Relaxed structures from a DFT study of these cases:
- an O vacancy with added N near the interface of amorphous SiO2 on amorphous InGaZnO4 (model 2)
- an O vacancy near the interface of amorphous SiO2 on amorphous InGaZnO4 (model 2)

They can include metastable forms and reference structures, such as a clean host or a free molecule. Learned potentials proposed many of the starting structures, and made any amorphous part.

A periodic cell (Ga20In20NO149Si35Zn20, charge +1), relaxed in r2SCAN:
245
Lattice="11 0 0 0 11 0 0 0 26.7144" pbc="T T T"
In 8.371 5.743 0.056
In 0.002 9.048 0.092
Zn 9.02 1.178 0.232
O 6.983 1.438 0.168
O 3.534 9.062 0.172
O 7.242 3.931 0.538
Zn 10.73 3.528 0.609
O 6.711 6.89 0.747
Zn 5.884 0.143 0.95
O 6.807 9.469 0.916
O 9.74 10.579 1.045
Ga 2.557 10.529 1.123
Zn 2.662 7.576 1.246
O 9.754 7.87 1.355
Zn 2.355 2.555 1.704
O 3.95 6.243 1.685
O 4.238 0.061 1.812
O 9.546 2.422 1.799
O 1.448 9.194 1.832
O 1.024 4.078 2.015
O 9.077 5.343 2.078
O 1.636 0.857 2.202
In 8.468 9.237 2.301
Zn 10.704 6.561 2.352
Zn 10.563 0.749 2.466
In 7.889 3.439 2.584
In 5.718 6.652 2.584
O 1.489 6.848 2.932
O 3.512 3.315 2.98
In 2.825 5.243 3.174
O 6.608 2.017 3.403
O 7.462 7.641 3.463
Ga 4.577 10.261 3.472
O 6.752 5.069 3.633
O 8.958 10.851 3.561
Ga 1.615 8.597 3.651
O 3.526 8.767 3.719
In 0.053 3.615 3.786
Ga 8.492 5.987 3.825
O 6.385 10.19 3.767
Zn 4.808 2.393 4.016
O 0.135 1.631 4.244
Zn 1.922 0.86 4.311
O 9.139 4.061 4.396
O 4.431 6.249 4.405
O 10.07 6.729 4.419
O 3.874 0.617 4.516
Ga 7.339 0.682 4.471
O 0.886 10.023 4.634
O 1.532 4.654 5.062
Zn 6.899 8.663 5.131
Zn 10.072 0.042 5.175
Ga 5.728 5.142 5.318
Ga 3.713 7.709 5.441
O 1.783 7.785 5.54
O 4.568 3.636 5.604
O 8.659 1.323 5.688
O 5.041 9.002 5.959
Ga 2.755 3.635 6.109
In 0.231 6.332 6.132
O 6.635 6.734 6.12
O 8.359 9.556 6.069
O 6.21 0.954 6.226
O 2.302 1.826 6.215
In 9.037 3.274 6.418
O 7.042 4.226 6.385
In 4.345 0.03 6.519
Ga 1.091 9.472 6.476
O 10.98 10.982 6.925
O 3.962 6.669 7.012
O 9.539 5.324 7.102
Zn 6.133 2.704 7.235
Zn 7.878 0.403 7.335
Ga 7.733 5.806 7.311
O 2.692 9.898 7.256
Ga 0.873 1.509 7.398
O 10.867 3.037 7.444
O 10.866 8.323 7.446
Zn 5.549 7.731 7.499
Ga 9.041 8.834 7.589
O 2.787 4.106 7.878
O 7.998 2.293 8.128
O 1.056 6.088 8.183
Ga 2.957 5.956 8.349
O 8.181 7.406 8.36
O 4.423 0.637 8.571
Zn 3.356 2.504 8.839
Zn 0.051 4.482 8.752
O 8.358 10.129 8.774
O 5.369 3.076 8.964
O 7.185 5.234 9.037
O 5.405 8.782 9.018
O 1.687 1.445 9.052
Ga 0.646 7.819 9.234
In 3.511 9.731 9.181
O 2.558 7.758 9.527
Ga 8.586 2.688 9.82
O 4.169 5.772 9.773
Ga 8.691 6.16 9.826
Ga 5.647 4.66 9.898
O 0.481 9.582 10.024
O 9.966 1.499 10.101
Zn 9.794 10.563 10.05
O 9.466 4.372 10.161
O 10.303 7.069 10.226
In 6.985 8.916 10.332
In 5.27 1.341 10.443
Ga 0.692 1.978 10.491
O 3.68 2.662 10.806
O 1.018 3.812 10.768
O 7.334 2.118 11.082
Ga 3.676 7.088 11.108
O 3.469 10.619 11.053
O 7.863 7.101 11.193
O 6.063 10.614 11.304
O 8.691 9.727 11.522
Ga 2.71 3.937 11.627
O 5.933 4.718 11.699
In 1.546 10.11 11.738
O 5.291 7.893 11.794
Zn 10.54 4.63 11.933
O 0.91 1.109 12.074
O 2.93 5.702 12.174
In 9.639 7.951 12.269
O 2.702 8.279 12.264
In 7.568 0.361 12.493
Zn 6.947 3.393 12.656
O 10.803 6.301 12.782
In 6.688 6.389 12.797
In 4.373 9.646 12.764
Zn 1.485 7.03 13.189
O 0.301 9.059 13.291
O 2.609 3.431 13.392
O 6.162 1.866 13.473
O 8.161 4.719 13.458
O 10.388 3.456 13.616
O 8.99 0.728 13.825
O 8.191 7.595 13.845
O 2.436 10.498 13.784
In 0.997 2.088 13.884
O 5.637 10.503 14.145
In 3.535 5.081 14.23
N 5.304 6.207 14.363
Si 1.135 9.854 14.48
Si 9.205 4.097 14.566
Si 5.612 1.014 14.753
O 0.176 0.084 14.975
Si 9.533 0.006 15.135
O 2.175 6.509 15.05
O 4.154 1.53 15.238
O 8.979 9.52 15.342
O 8.296 3.049 15.408
Si 8.174 8.131 15.375
O 4.03 8.263 15.624
O 1.655 2.484 15.726
O 9.861 5.033 15.737
Si 5.316 7.261 15.707
O 1.435 8.916 15.746
O 6.615 8.194 15.832
O 6.613 1.164 16.03
Si 2.524 7.763 16.041
Si 3.175 2.42 16.156
O 3.877 3.98 16.174
O 9.21 0.827 16.477
Si 7.994 1.883 16.484
O 8.887 7.254 16.51
O 5.102 6.24 16.963
Si 9.405 5.845 17.076
Si 4.654 4.758 17.427
O 2.541 7.504 17.621
O 3.166 1.93 17.681
O 5.92 3.898 17.858
O 8.235 5.079 17.89
O 7.982 2.441 17.995
O 10.56 6.16 18.164
O 0.746 0.78 18.427
Si 7.402 3.849 18.512
O 3.64 4.84 18.656
Si 2.022 1.764 18.804
Si 2.57 7.918 19.188
O 1.406 3.183 19.271
O 9.862 9.776 19.28
O 2.98 9.457 19.447
Si 10.855 0.05 19.583
Si 10.854 6.545 19.72
O 1.123 7.536 19.775
O 2.892 1.076 19.991
O 3.643 7.051 20.011
O 7.37 3.881 20.123
Si 3.799 5.461 20.152
O 9.927 1.133 20.379
O 9.687 7.42 20.45
O 0.131 5.147 20.516
Si 2.558 10.594 20.533
Si 9.292 8.984 20.624
O 0.96 10.502 20.649
Si 1.267 3.994 20.665
O 5.26 5.256 20.736
O 2.662 4.742 21.039
O 7.701 9.044 20.996
Si 6.501 4.464 21.363
Si 9.402 0.585 21.821
O 0.995 2.872 21.803
O 7.78 0.536 21.938
O 9.824 9.971 21.864
O 3.195 10.453 21.986
O 7.366 5.494 22.23
Si 7.246 10.009 22.249
O 5.885 3.269 22.261
O 5.655 9.878 22.349
O 10.052 1.513 22.971
Si 4.397 10.615 23.026
Si 0.473 2.268 23.194
O 4.852 1.122 23.371
O 9.624 4.969 23.407
O 8.859 7.395 23.398
Si 8.271 5.875 23.507
Si 5.304 2.643 23.609
O 7.837 9.713 23.744
O 1.396 1.219 24.048
O 3.956 3.384 24.194
O 0.49 3.482 24.253
O 0.936 6.02 24.298
Si 8.88 8.661 24.405
O 3.895 9.939 24.402
Si 10.784 4.896 24.502
O 6.453 2.804 24.759
O 3.213 7.368 24.831
O 7.535 5.62 24.896
O 10.301 9.207 24.883
Si 2.051 6.39 25.41
Si 4.005 8.675 25.388
O 5.587 8.33 25.471
Si 1.21 1.277 25.668
Si 3.464 3.54 25.722
O 8.178 8.149 25.814
O 2.75 4.973 25.934
O 10.229 4.917 26.053
O 10.788 1.835 26.216
O 2.381 2.376 26.274
O 1.533 10.824 26.299
Si 6.36 2.894 26.375
O 1.295 7.164 26.617
Si 6.749 8.238 26.555
O 4.758 3.182 26.682

A periodic cell (Ga20In20NO149Si35Zn20, charge -1), relaxed in r2SCAN:
245
Lattice="11 0 0 0 11 0 0 0 26.7144" pbc="T T T"
In 8.393 5.772 0.103
In 10.995 9.03 0.091
O 6.984 1.434 0.173
O 3.521 9.053 0.168
Zn 9.024 1.149 0.251
O 7.245 3.938 0.54
Zn 10.719 3.509 0.636
O 6.705 6.905 0.751
O 6.809 9.485 0.921
O 9.747 10.541 1.013
Zn 5.917 0.18 1.072
Ga 2.544 10.52 1.132
Zn 2.66 7.562 1.26
O 9.73 7.807 1.313
Zn 2.346 2.543 1.749
O 3.956 6.236 1.691
O 4.226 0.04 1.827
O 9.524 2.401 1.792
O 1.432 9.174 1.826
O 1.01 4.064 2.034
O 9.069 5.319 2.099
O 1.622 0.845 2.18
In 8.489 9.227 2.293
Zn 10.695 6.55 2.376
Zn 10.557 0.729 2.472
In 7.884 3.427 2.602
In 5.715 6.655 2.601
O 3.551 3.332 2.949
O 1.485 6.83 2.938
In 2.834 5.24 3.198
O 6.586 1.985 3.362
O 7.464 7.634 3.464
Ga 4.55 10.252 3.501
O 6.741 5.061 3.645
O 8.922 10.827 3.553
Ga 1.606 8.582 3.656
O 3.512 8.747 3.706
In 0.053 3.615 3.824
O 6.359 10.191 3.754
Ga 8.483 5.972 3.85
Zn 4.801 2.389 4.035
Zn 1.901 0.833 4.31
O 0.141 1.638 4.253
O 9.128 4.063 4.407
O 4.428 6.256 4.413
O 10.067 6.726 4.42
O 3.85 0.623 4.519
Ga 7.343 0.671 4.464
O 0.899 10.013 4.627
O 1.535 4.648 5.077
Zn 6.885 8.677 5.126
Zn 10.059 0.084 5.171
Ga 5.714 5.14 5.338
Ga 3.7 7.715 5.452
O 1.771 7.774 5.546
O 4.542 3.648 5.593
O 8.627 1.361 5.667
O 5.019 9.015 5.937
Ga 2.745 3.626 6.145
O 6.63 6.734 6.119
O 8.32 9.563 6.088
O 6.179 0.96 6.231
In 0.216 6.34 6.154
O 2.319 1.815 6.267
In 9.03 3.266 6.442
O 7.022 4.224 6.404
In 4.314 0.058 6.534
Ga 1.072 9.483 6.478
O 10.973 10.978 6.934
O 3.96 6.675 7.015
O 9.526 5.324 7.087
Zn 7.868 0.405 7.319
Zn 6.148 2.688 7.277
Ga 7.725 5.807 7.322
O 2.683 9.88 7.259
Ga 0.864 1.496 7.424
O 10.883 3.046 7.448
O 10.848 8.32 7.443
Zn 5.551 7.749 7.488
Ga 9.02 8.843 7.599
O 2.781 4.124 7.903
O 8.032 2.286 8.143
O 1.048 6.095 8.2
Ga 2.957 5.972 8.362
O 8.174 7.403 8.362
O 4.396 0.647 8.583
Zn 0.074 4.47 8.784
O 8.352 10.138 8.782
Zn 3.321 2.505 8.863
O 5.378 3.078 8.99
O 7.193 5.231 9.05
O 5.417 8.824 8.985
O 1.652 1.425 9.084
Ga 0.63 7.823 9.241
In 3.517 9.739 9.186
O 2.548 7.765 9.537
Ga 8.589 2.698 9.832
O 4.197 5.809 9.762
Ga 8.683 6.169 9.84
Ga 5.646 4.66 9.905
O 0.466 9.581 10.031
Zn 9.777 10.559 10.056
O 9.948 1.496 10.165
O 9.473 4.38 10.167
O 10.291 7.077 10.236
In 5.268 1.378 10.434
In 6.943 8.916 10.364
Ga 0.68 1.97 10.525
O 3.649 2.644 10.835
O 1.005 3.807 10.795
O 7.339 2.147 11.103
Ga 3.676 7.102 11.11
O 3.452 10.599 11.066
O 7.848 7.095 11.215
O 6.054 10.655 11.309
O 8.671 9.722 11.533
Ga 2.703 3.924 11.654
O 5.915 4.73 11.709
In 1.536 10.096 11.746
O 5.288 7.938 11.757
Zn 10.528 4.651 11.952
O 0.914 1.101 12.107
O 2.929 5.7 12.153
In 9.634 7.936 12.282
O 2.692 8.267 12.294
In 7.586 0.39 12.471
Zn 6.942 3.424 12.673
O 10.783 6.298 12.839
In 6.645 6.419 12.825
In 4.364 9.646 12.775
Zn 1.493 6.977 13.189
O 0.275 9.089 13.29
O 2.61 3.462 13.433
O 8.2 4.721 13.442
O 6.184 1.878 13.493
O 10.404 3.436 13.639
O 2.429 10.501 13.805
O 8.977 0.712 13.852
In 1.024 2.091 13.904
O 8.181 7.626 13.862
In 3.619 5.102 14.207
O 5.619 10.511 14.162
N 5.371 6.152 14.419
Si 1.125 9.847 14.485
Si 9.217 4.095 14.563
Si 5.618 1.021 14.757
O 0.171 0.068 15.014
O 2.194 6.48 15.058
Si 9.529 0 15.159
O 4.166 1.554 15.248
O 8.29 3.063 15.415
Si 8.156 8.134 15.395
O 8.96 9.527 15.408
O 4.037 8.253 15.65
Si 5.32 7.217 15.708
O 1.432 8.888 15.736
O 1.654 2.449 15.765
O 9.871 5.016 15.754
O 6.61 8.177 15.879
O 6.614 1.165 16.046
Si 2.537 7.744 16.029
Si 3.182 2.434 16.169
O 3.858 3.99 16.207
O 9.215 0.846 16.494
Si 7.992 1.894 16.485
O 8.899 7.25 16.516
O 5.046 6.283 17.04
Si 9.414 5.843 17.074
Si 4.643 4.781 17.438
O 2.501 7.493 17.622
O 3.189 1.924 17.696
O 5.924 3.925 17.854
O 8.255 5.088 17.92
O 7.975 2.451 18.002
O 10.574 6.159 18.166
O 0.76 0.772 18.428
Si 7.397 3.863 18.511
O 3.649 4.797 18.696
Si 2.036 1.759 18.801
Si 2.564 7.903 19.178
O 1.41 3.172 19.281
O 9.87 9.77 19.276
O 2.979 9.444 19.446
Si 10.864 0.044 19.578
Si 10.858 6.537 19.719
O 1.127 7.527 19.801
O 2.895 1.067 19.997
O 3.639 7.041 20.008
O 7.351 3.89 20.127
Si 3.794 5.452 20.17
O 9.934 1.128 20.372
O 9.686 7.414 20.447
O 0.123 5.136 20.516
Si 2.561 10.582 20.53
Si 9.295 8.979 20.618
Si 1.263 3.986 20.672
O 0.963 10.495 20.65
O 5.244 5.263 20.793
O 7.704 9.043 20.986
O 2.648 4.744 21.06
Si 6.492 4.453 21.38
Si 9.404 0.581 21.812
O 0.988 2.861 21.805
O 7.781 0.534 21.915
O 9.826 9.968 21.855
O 3.204 10.442 21.98
Si 7.252 10.008 22.243
O 5.884 3.24 22.261
O 7.36 5.464 22.264
O 5.662 9.87 22.345
O 10.046 1.508 22.964
Si 4.401 10.6 23.029
Si 0.469 2.26 23.201
O 4.861 1.105 23.379
O 9.631 4.982 23.42
O 8.822 7.398 23.386
Si 8.269 5.871 23.533
Si 5.311 2.627 23.621
O 7.854 9.729 23.732
O 1.391 1.212 24.047
O 3.962 3.368 24.196
O 0.483 3.477 24.25
O 0.948 6.006 24.3
Si 8.879 8.659 24.403
O 3.887 9.918 24.391
Si 10.787 4.892 24.52
O 6.464 2.799 24.763
O 3.223 7.354 24.826
O 7.558 5.625 24.933
O 10.317 9.162 24.861
Si 2.062 6.378 25.414
Si 4.002 8.667 25.397
O 5.586 8.336 25.471
Si 1.212 1.267 25.675
Si 3.47 3.523 25.729
O 8.163 8.174 25.806
O 2.763 4.961 25.928
O 10.236 4.908 26.066
O 10.791 1.829 26.21
O 2.385 2.365 26.264
O 1.543 10.81 26.284
Si 6.373 2.892 26.385
O 1.304 7.149 26.613
Si 6.742 8.257 26.567
O 4.768 3.172 26.678

A periodic cell (Ga20In20NO149Si35Zn20, net moment 1 μB), relaxed in r2SCAN:
245
Lattice="11 0 0 0 11 0 0 0 26.7144" pbc="T T T"
In 8.402 5.781 0.096
In 10.995 9.03 0.072
Zn 9.027 1.154 0.238
O 6.989 1.445 0.156
O 3.524 9.05 0.156
O 7.25 3.947 0.537
Zn 10.727 3.511 0.619
O 6.712 6.907 0.746
O 6.802 9.484 0.91
Zn 5.903 0.175 1.001
O 9.747 10.541 0.997
Ga 2.545 10.517 1.112
Zn 2.662 7.559 1.245
O 9.731 7.804 1.298
Zn 2.354 2.545 1.73
O 3.958 6.238 1.691
O 4.23 0.045 1.8
O 9.539 2.404 1.791
O 1.442 9.171 1.819
O 1.019 4.068 2.019
O 9.078 5.322 2.098
O 1.625 0.844 2.163
In 8.49 9.226 2.273
Zn 10.703 6.555 2.363
Zn 10.564 0.723 2.452
In 7.891 3.431 2.588
In 5.72 6.657 2.594
O 1.486 6.829 2.943
O 3.537 3.324 2.961
In 2.837 5.239 3.19
O 6.598 1.991 3.357
O 7.468 7.637 3.459
Ga 4.56 10.258 3.469
O 8.933 10.817 3.542
O 6.748 5.063 3.641
Ga 1.626 8.584 3.645
O 3.531 8.751 3.715
In 0.055 3.606 3.797
Ga 8.488 5.979 3.84
O 6.361 10.183 3.761
Zn 4.814 2.39 4.02
Zn 1.914 0.826 4.272
O 0.158 1.635 4.252
Ga 7.356 0.664 4.434
O 9.141 4.066 4.406
O 4.434 6.254 4.417
O 10.064 6.733 4.428
O 3.856 0.623 4.494
O 0.912 10.01 4.621
O 1.537 4.636 5.076
Zn 6.879 8.676 5.119
Zn 10.08 0.092 5.153
Ga 5.725 5.138 5.329
Ga 3.715 7.711 5.46
O 1.788 7.772 5.546
O 8.628 1.347 5.649
O 4.561 3.639 5.594
O 5.028 9.007 5.976
Ga 2.759 3.613 6.131
In 0.242 6.326 6.124
O 6.644 6.732 6.122
O 8.305 9.571 6.095
O 6.171 0.96 6.226
O 2.355 1.795 6.28
In 9.031 3.249 6.417
O 7.037 4.223 6.402
In 4.298 0.068 6.513
Ga 1.083 9.476 6.465
O 10.976 10.966 6.933
O 3.972 6.664 7.031
O 9.545 5.31 7.123
Zn 7.856 0.392 7.285
Zn 6.143 2.685 7.253
Ga 7.732 5.796 7.316
O 2.685 9.878 7.261
Ga 0.882 1.48 7.413
O 10.883 3.019 7.422
O 10.862 8.313 7.439
Zn 5.561 7.737 7.499
Ga 9.046 8.838 7.57
O 2.795 4.107 7.892
O 8.034 2.271 8.129
O 1.057 6.088 8.183
Ga 2.961 5.945 8.361
O 8.192 7.411 8.359
O 4.424 0.599 8.585
Zn 0.003 4.494 8.689
O 8.368 10.129 8.778
Zn 3.334 2.495 8.857
O 5.389 3.052 8.986
O 1.664 1.421 9.083
O 7.18 5.248 9.052
O 5.403 8.701 9.08
Ga 0.649 7.806 9.223
In 3.531 9.703 9.172
O 2.562 7.738 9.541
Ga 8.591 2.689 9.81
O 4.149 5.737 9.812
Ga 8.699 6.169 9.816
Ga 5.644 4.636 9.896
O 0.494 9.567 10.023
Zn 9.834 10.574 10.01
O 9.957 1.504 10.159
O 9.472 4.378 10.155
O 10.315 7.061 10.236
In 7.057 8.957 10.265
In 5.267 1.331 10.423
Ga 0.69 1.983 10.513
O 3.675 2.629 10.838
O 1.025 3.806 10.816
O 7.346 2.125 11.092
Ga 3.669 7.07 11.127
O 3.482 10.591 11.055
O 7.867 7.13 11.178
O 6.087 10.601 11.305
O 8.735 9.74 11.513
Ga 2.726 3.912 11.643
O 5.936 4.718 11.709
In 1.555 10.109 11.734
Zn 10.568 4.666 11.914
O 5.258 7.83 11.911
O 0.906 1.096 12.096
O 2.924 5.685 12.213
In 9.65 7.949 12.253
O 2.677 8.268 12.267
In 7.622 0.38 12.44
Zn 6.927 3.377 12.657
In 4.388 9.641 12.746
In 6.708 6.388 12.766
O 10.755 6.294 12.855
Zn 1.446 7.039 13.164
O 0.293 9.068 13.305
O 2.592 3.414 13.417
O 6.189 1.829 13.482
O 8.098 4.719 13.523
O 10.352 3.45 13.614
O 8.165 7.608 13.844
O 2.443 10.489 13.796
O 8.97 0.705 13.861
In 0.968 2.093 13.891
O 5.602 10.469 14.183
In 3.453 5.078 14.252
N 5.276 6.221 14.377
Si 1.136 9.859 14.482
Si 9.187 4.087 14.578
Si 5.619 0.984 14.754
O 0.178 0.087 14.992
O 2.152 6.519 15.077
O 4.167 1.536 15.235
Si 9.537 10.986 15.156
O 8.299 3.031 15.44
Si 8.175 8.123 15.375
O 9.014 9.489 15.379
O 4.017 8.265 15.641
O 1.654 2.479 15.737
Si 5.312 7.302 15.748
O 9.865 5.008 15.755
O 6.613 8.218 15.848
O 1.428 8.931 15.767
O 6.609 1.137 16.045
Si 3.178 2.415 16.144
Si 2.504 7.772 16.055
O 3.888 3.984 16.169
O 9.206 0.799 16.503
Si 7.989 1.855 16.498
O 8.843 7.213 16.512
O 5.152 6.216 16.945
Si 9.402 5.822 17.083
Si 4.667 4.746 17.428
O 2.552 7.507 17.635
O 3.184 1.942 17.677
O 5.923 3.886 17.876
O 8.253 5.046 17.918
O 7.968 2.407 18.015
O 10.562 6.17 18.159
O 0.76 0.781 18.412
Si 7.407 3.821 18.531
O 3.645 4.861 18.646
Si 2.031 1.77 18.79
Si 2.576 7.921 19.201
O 1.412 3.187 19.259
O 9.877 9.773 19.262
O 2.99 9.46 19.453
Si 10.864 0.052 19.566
Si 10.857 6.546 19.717
O 1.13 7.533 19.783
O 2.9 1.083 19.978
O 3.651 7.054 20.022
O 7.373 3.86 20.141
Si 3.806 5.462 20.152
O 9.932 1.137 20.354
O 9.689 7.423 20.44
O 0.133 5.145 20.506
Si 2.566 10.606 20.531
Si 9.296 8.989 20.609
O 0.968 10.511 20.637
Si 1.269 3.99 20.659
O 5.268 5.245 20.726
O 2.665 4.74 21.029
O 7.704 9.054 20.97
Si 6.496 4.445 21.376
Si 9.403 0.593 21.797
O 0.999 2.865 21.79
O 9.829 9.98 21.839
O 7.78 0.544 21.899
O 3.204 10.476 21.98
Si 7.25 10.018 22.229
O 5.862 3.246 22.251
O 7.346 5.467 22.26
O 5.659 9.88 22.326
O 10.049 1.52 22.946
Si 4.406 10.609 23.027
Si 0.473 2.267 23.188
O 4.875 1.106 23.394
O 9.624 4.989 23.408
O 8.812 7.405 23.371
Si 8.263 5.878 23.526
Si 5.308 2.635 23.621
O 7.853 9.738 23.717
O 1.392 1.217 24.035
O 3.954 3.371 24.19
O 0.482 3.484 24.234
O 0.943 6.011 24.288
Si 8.875 8.665 24.389
O 3.89 9.915 24.38
Si 10.782 4.897 24.507
O 6.465 2.825 24.753
O 3.219 7.351 24.814
O 10.316 9.164 24.844
O 7.558 5.634 24.93
Si 2.057 6.379 25.403
Si 4.002 8.662 25.383
O 5.585 8.327 25.459
Si 1.213 1.267 25.662
Si 3.467 3.527 25.724
O 8.163 8.183 25.796
O 2.755 4.963 25.924
O 10.236 4.91 26.055
O 10.792 1.832 26.199
O 2.386 2.364 26.259
O 1.54 10.808 26.269
Si 6.375 2.907 26.376
O 1.302 7.151 26.604
Si 6.741 8.254 26.554
O 4.769 3.18 26.672

A periodic cell (Ga20In20NO149Si35Zn20, net moment 1 μB), relaxed in HSE06:
245
Lattice="11 0 0 0 11 0 0 0 26.7144" pbc="T T T"
O 6.949 1.404 0.126
In 8.344 5.689 0.052
In -0.001 9.045 0.079
O 3.533 9.071 0.126
Zn 9.01 1.148 0.205
O 7.225 3.896 0.528
Zn 10.706 3.512 0.622
O 6.725 6.872 0.735
Zn 5.877 0.101 0.939
O 6.82 9.441 0.911
O 9.749 10.558 0.984
Ga 2.546 10.541 1.106
Zn 2.684 7.584 1.229
O 9.785 7.865 1.351
O 9.493 2.396 1.745
Zn 2.333 2.587 1.733
O 3.985 6.276 1.713
O 4.233 0.031 1.802
O 1.469 9.187 1.811
O 0.977 4.083 2.03
O 9.055 5.333 2.056
O 1.636 0.87 2.154
Zn 10.727 6.542 2.335
In 8.515 9.242 2.271
Zn 10.558 0.76 2.429
In 7.901 3.433 2.594
In 5.749 6.668 2.595
O 1.51 6.846 2.939
O 3.513 3.363 2.975
In 2.869 5.285 3.206
O 6.603 2.031 3.39
O 7.476 7.651 3.453
Ga 4.559 10.283 3.483
O 8.928 10.828 3.535
O 6.764 5.083 3.642
Ga 1.639 8.601 3.637
O 3.535 8.778 3.734
In 0.091 3.638 3.841
Ga 8.502 5.991 3.802
O 6.354 10.205 3.776
Zn 4.803 2.418 4.023
O 0.156 1.659 4.222
Zn 1.91 0.837 4.267
Ga 7.359 0.678 4.424
O 9.155 4.063 4.375
O 4.451 6.283 4.423
O 10.084 6.702 4.405
O 3.858 0.642 4.512
O 0.921 10.021 4.615
Zn 10.087 0.12 5.141
O 1.55 4.67 5.086
Zn 6.884 8.694 5.119
Ga 5.742 5.161 5.327
Ga 3.718 7.735 5.464
O 1.788 7.797 5.544
O 8.62 1.355 5.644
O 4.566 3.681 5.589
O 5.032 9.025 5.983
Ga 2.774 3.648 6.14
In 0.251 6.365 6.112
O 6.639 6.737 6.136
O 8.309 9.579 6.104
O 6.167 0.975 6.252
O 2.344 1.843 6.272
In 9.014 3.255 6.389
O 7.05 4.235 6.401
In 4.313 0.076 6.525
Ga 1.096 9.505 6.463
O 0 10.998 6.915
O 3.951 6.703 7.04
O 9.55 5.326 7.086
Zn 7.857 0.399 7.283
Zn 6.158 2.703 7.268
Ga 7.74 5.807 7.316
O 2.697 9.9 7.269
Ga 0.882 1.519 7.405
O 10.859 3.037 7.383
O 10.871 8.347 7.441
Zn 5.552 7.749 7.503
Ga 9.052 8.849 7.575
O 2.809 4.141 7.896
O 8.046 2.287 8.13
O 1.045 6.112 8.17
O 8.213 7.41 8.344
Ga 2.949 5.976 8.37
O 4.411 0.62 8.597
Zn 10.926 4.542 8.612
O 8.371 10.13 8.783
Zn 3.322 2.53 8.879
O 5.396 3.078 8.998
O 1.641 1.482 9.082
O 7.172 5.28 9.051
O 5.415 8.737 9.076
Ga 0.64 7.83 9.229
In 3.542 9.71 9.176
O 2.549 7.752 9.546
Ga 8.596 2.705 9.811
O 4.148 5.768 9.816
Ga 8.684 6.201 9.822
Ga 5.64 4.667 9.9
O 0.483 9.582 10.045
Zn 9.823 10.588 10.027
O 9.472 4.402 10.133
O 9.953 1.519 10.181
O 10.298 7.093 10.235
In 7.045 8.993 10.276
In 5.281 1.363 10.404
Ga 0.682 1.994 10.536
O 3.7 2.651 10.855
O 1.029 3.792 10.893
O 7.351 2.147 11.096
Ga 3.657 7.074 11.146
O 3.461 10.568 11.056
O 7.849 7.162 11.179
O 6.082 10.642 11.29
O 8.711 9.754 11.522
Ga 2.73 3.902 11.682
O 5.955 4.748 11.709
In 1.546 10.107 11.745
Zn 10.566 4.677 11.921
O 5.239 7.85 11.918
O 0.911 1.096 12.112
O 2.939 5.678 12.236
In 9.63 7.966 12.256
O 2.66 8.264 12.275
In 7.609 0.404 12.438
Zn 6.915 3.393 12.667
In 4.367 9.646 12.74
O 10.735 6.318 12.838
In 6.689 6.417 12.765
Zn 1.426 7.048 13.18
O 0.283 9.068 13.311
O 6.194 1.831 13.491
O 2.603 3.419 13.455
O 10.34 3.443 13.624
O 8.082 4.714 13.563
O 8.146 7.614 13.848
O 2.428 10.48 13.799
O 8.93 0.649 13.887
In 0.965 2.107 13.896
O 5.567 10.478 14.168
In 3.442 5.089 14.274
N 5.269 6.223 14.39
Si 1.123 9.859 14.486
Si 9.177 4.07 14.595
Si 5.611 0.983 14.751
O 0.16 0.077 14.997
O 2.148 6.526 15.08
O 4.171 1.551 15.237
Si 9.524 10.952 15.175
Si 8.166 8.103 15.386
O 9.034 9.448 15.413
O 8.31 3.001 15.456
O 1.653 2.458 15.74
O 4.017 8.256 15.654
O 9.868 4.98 15.769
Si 5.31 7.299 15.77
O 1.429 8.933 15.768
O 6.608 8.216 15.86
O 6.6 1.116 16.042
Si 3.176 2.415 16.147
Si 2.502 7.776 16.059
O 3.873 3.989 16.181
O 9.186 0.761 16.52
Si 7.979 1.825 16.503
O 8.809 7.164 16.509
O 5.152 6.211 16.958
Si 9.399 5.795 17.09
Si 4.666 4.742 17.434
O 2.547 7.501 17.634
O 3.188 1.94 17.677
O 5.926 3.881 17.858
O 8.27 5.006 17.934
O 7.944 2.374 18.019
O 10.554 6.17 18.158
O 0.771 0.782 18.417
Si 7.399 3.793 18.528
O 3.659 4.856 18.66
Si 2.043 1.765 18.794
Si 2.577 7.915 19.196
O 1.429 3.181 19.268
O 9.892 9.775 19.255
O 2.991 9.453 19.438
Si 10.876 0.05 19.566
Si 10.861 6.543 19.71
O 1.134 7.526 19.775
O 2.914 1.071 19.972
O 3.652 7.055 20.02
O 7.349 3.837 20.134
Si 3.81 5.466 20.159
O 9.944 1.132 20.348
O 9.701 7.428 20.433
O 0.14 5.143 20.494
Si 2.576 10.595 20.519
Si 9.311 8.992 20.597
O 0.981 10.508 20.632
Si 1.277 3.994 20.658
O 5.267 5.257 20.74
O 2.666 4.749 21.032
O 7.722 9.056 20.957
Si 6.494 4.443 21.369
Si 9.416 0.591 21.789
O 1.002 2.877 21.791
O 9.841 9.981 21.828
O 7.798 0.538 21.898
O 3.223 10.448 21.96
O 7.368 5.463 22.225
Si 7.275 10.012 22.221
O 5.861 3.255 22.252
O 5.685 9.882 22.309
O 10.057 1.522 22.934
Si 4.426 10.6 23.002
Si 0.473 2.275 23.183
O 4.868 1.105 23.358
O 9.629 4.99 23.401
O 8.817 7.396 23.365
Si 8.265 5.872 23.501
Si 5.297 2.628 23.606
O 7.871 9.724 23.709
O 1.39 1.23 24.031
O 3.947 3.36 24.175
O 0.475 3.49 24.229
O 0.942 6.011 24.292
Si 8.885 8.649 24.388
O 3.93 9.906 24.358
Si 10.78 4.901 24.503
O 6.446 2.801 24.745
O 3.223 7.359 24.794
O 7.535 5.614 24.886
O 10.318 9.146 24.856
Si 2.066 6.387 25.392
Si 4.017 8.659 25.366
O 5.593 8.305 25.468
Si 1.208 1.286 25.656
Si 3.461 3.531 25.704
O 8.173 8.153 25.787
O 2.778 4.977 25.903
O 10.217 4.911 26.042
O 10.787 1.841 26.185
O 2.369 2.391 26.249
O 1.546 10.834 26.265
Si 6.347 2.865 26.364
Si 6.759 8.218 26.549
O 1.323 7.158 26.596
O 4.75 3.166 26.656
